Relaxed structures: Fm-3m TaC(100) on I4/mcm Hf2Si(001)

4 cells of TaC(100) on 1 of Hf2Si(001), with [01-1] along [100]; the film is strained by +3.8% and +3.8% in the plane and −1.0% along its normal. The learned potential PET-MAD placed the film on the substrate, for up to three pairs of terminations. DFT then relaxed up to 6 Å on each side of the interface, with the rest of the substrate held and the rest of the film rigid, and the same atoms of each slab alone.

The interface (24 C, 20 Hf, 10 Si and 24 Ta atoms), relaxed in r2SCAN+rVV10:
78
Lattice="6.5379 0 0 0 6.5379 0 0 0 38.4" pbc="T T F"
Si 6.536 0.005 6.818
Si 3.271 3.27 6.817
Hf 2.174 1.095 7.956
Hf 5.445 2.179 7.962
Hf 1.094 4.365 7.953
Hf 4.362 5.445 7.955
Si 0.001 0 9.267
Si 3.267 3.271 9.267
Hf 4.286 1.019 10.539
Hf 1.018 2.25 10.541
Hf 5.519 4.287 10.54
Hf 2.249 5.52 10.542
Si 0 0 11.852
Si 3.269 3.269 11.852
Hf 2.246 1.023 13.141
Hf 5.515 2.246 13.141
Hf 1.023 4.292 13.141
Hf 4.292 5.515 13.141
Si 0 0 14.414
Si 3.269 3.269 14.414
Hf 4.283 1.014 15.709
Hf 1.014 2.254 15.709
Hf 5.523 4.283 15.709
Hf 2.254 5.523 15.709
Si 3.268 3.268 17.021
Si 6.537 6.537 17.021
Hf 2.079 1.188 18.284
Hf 5.349 2.079 18.283
Hf 1.188 4.457 18.285
Hf 4.457 5.348 18.284
C 1.669 1.591 20.479
C 4.938 1.668 20.477
C 1.591 4.86 20.48
C 4.86 4.937 20.479
Ta 3.268 3.264 20.644
Ta 6.532 6.534 20.644
Ta 6.536 3.264 20.692
Ta 3.26 6.53 20.692
Ta 1.615 1.645 22.733
Ta 4.882 1.612 22.732
C 3.264 3.263 22.745
Ta 1.645 4.912 22.733
Ta 4.916 4.883 22.733
C 6.533 6.532 22.745
C 6.534 3.264 22.78
C 3.264 6.532 22.78
Ta 3.261 3.26 24.926
Ta 6.535 3.263 24.945
Ta 3.268 6.536 24.945
Ta 6.53 6.529 24.926
C 1.634 1.627 24.952
C 4.901 1.63 24.951
C 1.625 4.892 24.952
C 4.896 4.902 24.952
Ta 1.63 1.628 27.147
Ta 4.899 1.628 27.147
C 3.264 3.263 27.147
C 6.533 3.263 27.147
Ta 1.63 4.897 27.147
Ta 4.899 4.897 27.147
C 3.264 6.532 27.147
C 6.533 6.532 27.147
Ta 3.266 3.261 29.305
Ta 6.535 3.261 29.305
Ta 3.266 6.53 29.305
Ta 6.535 6.53 29.305
C 1.632 1.629 29.371
C 4.901 1.629 29.371
C 1.632 4.897 29.371
C 4.901 4.897 29.371
Ta 1.634 1.631 31.408
Ta 4.903 1.631 31.408
Ta 1.634 4.9 31.408
Ta 4.903 4.9 31.408
C 3.268 3.263 31.61
C 6.537 3.263 31.61
C 3.268 6.532 31.61
C 6.537 6.532 31.61

The strained slab of Fm-3m TaC(100) alone (24 C and 24 Ta atoms), relaxed in r2SCAN+rVV10:
48
Lattice="6.5379 0 0 0 6.5379 0 0 0 25.6" pbc="T T F"
C 1.626 1.623 7.248
C 4.895 1.623 7.248
C 1.626 4.891 7.248
C 4.895 4.891 7.248
Ta 3.261 3.257 7.424
Ta 6.529 3.257 7.424
Ta 3.261 6.526 7.424
Ta 6.529 6.526 7.424
Ta 1.626 1.623 9.52
Ta 4.895 1.623 9.52
C 3.26 3.257 9.472
C 6.529 3.257 9.472
Ta 1.626 4.891 9.52
Ta 4.895 4.891 9.52
C 3.26 6.526 9.472
C 6.529 6.526 9.472
C 1.626 1.623 11.709
C 4.895 1.623 11.709
Ta 3.261 3.258 11.672
Ta 6.53 3.258 11.672
C 1.626 4.892 11.709
C 4.895 4.892 11.709
Ta 3.261 6.527 11.672
Ta 6.53 6.527 11.672
Ta 1.626 1.623 13.899
Ta 4.895 1.623 13.899
C 3.26 3.257 13.899
C 6.529 3.257 13.899
Ta 1.626 4.892 13.899
Ta 4.895 4.892 13.899
C 3.26 6.526 13.899
C 6.529 6.526 13.899
C 1.628 1.623 16.122
C 4.897 1.623 16.122
Ta 3.262 3.256 16.056
Ta 6.531 3.256 16.056
C 1.628 4.892 16.122
C 4.897 4.892 16.122
Ta 3.262 6.525 16.056
Ta 6.531 6.525 16.056
Ta 1.631 1.625 18.159
Ta 4.899 1.625 18.159
Ta 1.631 4.894 18.159
Ta 4.899 4.894 18.159
C 3.265 3.257 18.362
C 6.534 3.257 18.362
C 3.265 6.526 18.362
C 6.534 6.526 18.362

The interface (24 C, 20 Hf, 10 Si and 24 Ta atoms), relaxed in r2SCAN+rVV10:
78
Lattice="6.5379 0 0 0 6.5379 0 0 0 38.4" pbc="T T F"
Si 3.275 3.272 6.708
Hf 2.204 1.096 7.92
Hf 5.445 2.21 7.926
Hf 1.098 4.335 7.919
Hf 4.327 5.446 7.925
Si 0.001 0 9.118
Si 3.268 3.27 9.18
Hf 4.293 1.018 10.42
Hf 1.019 2.244 10.423
Hf 5.521 4.294 10.422
Hf 2.244 5.521 10.425
Si 0.001 0 11.718
Si 3.271 3.269 11.752
Hf 2.246 1.023 13.025
Hf 5.515 2.246 13.025
Hf 1.023 4.292 13.025
Hf 4.292 5.515 13.025
Si 0.005 0.003 14.308
Si 3.267 3.265 14.278
Hf 4.298 1.028 15.609
Hf 1.02 2.247 15.605
Hf 5.513 4.296 15.574
Hf 2.253 5.513 15.585
Si 3.242 3.287 16.822
Si 0.058 6.536 16.851
Hf 5.379 2.093 18.223
Hf 0.915 4.251 18.202
Hf 4.55 5.55 18.184
Hf 2.12 0.994 18.311
Si 3.24 3.542 19.113
C 5.063 3.84 20.166
C 5.091 0.57 20.356
C 1.776 3.878 20.52
C 1.802 0.658 20.583
Ta 0.131 5.7 20.719
Ta 0.255 2.277 20.777
Ta 3.291 5.54 20.79
Ta 3.561 1.965 20.904
Ta 1.784 3.897 22.843
Ta 5.088 3.883 22.816
C 0.166 5.493 22.842
Ta 1.769 0.594 22.892
Ta 5.094 0.572 22.864
C 0.174 2.247 22.88
C 3.436 2.237 22.946
C 3.441 5.503 22.89
Ta 0.177 2.268 25.039
C 5.077 3.872 25.033
Ta 0.164 5.504 25.035
Ta 3.425 5.475 25.043
C 1.8 0.6 25.081
C 5.072 0.607 25.061
Ta 3.44 2.243 25.052
C 1.79 3.884 25.058
Ta 1.8 0.604 27.262
Ta 5.069 0.604 27.262
C 0.166 2.239 27.262
C 3.435 2.239 27.262
Ta 1.8 3.873 27.262
Ta 5.069 3.873 27.262
C 0.166 5.507 27.262
C 3.435 5.507 27.262
Ta 0.168 2.237 29.42
Ta 3.437 2.237 29.42
Ta 0.168 5.506 29.42
Ta 3.437 5.506 29.42
C 1.802 0.604 29.486
C 5.071 0.604 29.486
C 1.802 3.873 29.486
C 5.071 3.873 29.486
Ta 1.805 0.607 31.523
Ta 5.074 0.607 31.523
Ta 1.805 3.876 31.523
Ta 5.074 3.876 31.523
C 0.17 2.239 31.725
C 3.439 2.239 31.725
C 0.17 5.508 31.725
C 3.439 5.508 31.725
